Relaxed structures from a DFT study of gaseous TeH(tBu); name: (tert-butyl)hydridotellurium

They can include metastable forms and fragments. An ion may have rearranged or come apart. Learned potentials proposed many of the starting structures.

The neutral form of TeH(tBu) (4 C, 10 H and 1 Te atoms, singlet), relaxed in ωB97X-D3(BJ):
15
pbc="F F F"
Te 0.338 -1.819 1.411
H -0.568 -1.126 2.61
C 0.648 1.107 0.661
C 0.069 -0.168 0.046
C -1.419 0.006 -0.263
C 0.841 -0.556 -1.218
H 1.717 0.991 0.894
H 0.536 1.946 -0.048
H 0.124 1.378 1.591
H -1.848 -0.908 -0.701
H -1.992 0.251 0.644
H -1.555 0.833 -0.984
H 0.749 0.247 -1.969
H 1.913 -0.7 -1.01
H 0.446 -1.482 -1.666

The cation of TeH(tBu) (4 C, 10 H and 1 Te atoms, charge +1, doublet), relaxed in ωB97X-D3(BJ):
15
pbc="F F F"
Te 0.328 -1.782 1.404
H -0.578 -1.089 2.607
C 0.658 1.098 0.685
C 0.072 -0.144 0.011
C -1.43 -0.021 -0.246
C 0.849 -0.554 -1.241
H 1.728 0.984 0.919
H 0.566 1.939 -0.023
H 0.113 1.374 1.6
H -1.86 -0.937 -0.679
H -1.99 0.248 0.663
H -1.58 0.79 -0.979
H 0.749 0.252 -1.985
H 1.924 -0.685 -1.041
H 0.452 -1.474 -1.696

The anion of TeH(tBu) (4 C, 10 H and 1 Te atoms, charge -1, doublet), relaxed in ωB97X-D3(BJ):
15
pbc="F F F"
Te 2.747 -0.313 -2.148
H 2.19 -1.728 -1.476
C -0.412 1.62 0.08
C -0.591 0.177 0.442
C -1.197 -0.724 -0.589
C 0.385 -0.417 1.412
H 0.448 1.722 -0.616
H -1.302 2.029 -0.43
H -0.198 2.243 0.966
H -0.465 -0.912 -1.402
H -1.48 -1.703 -0.163
H -2.092 -0.272 -1.052
H 1.369 -0.556 0.917
H 0.053 -1.406 1.774
H 0.546 0.24 2.284
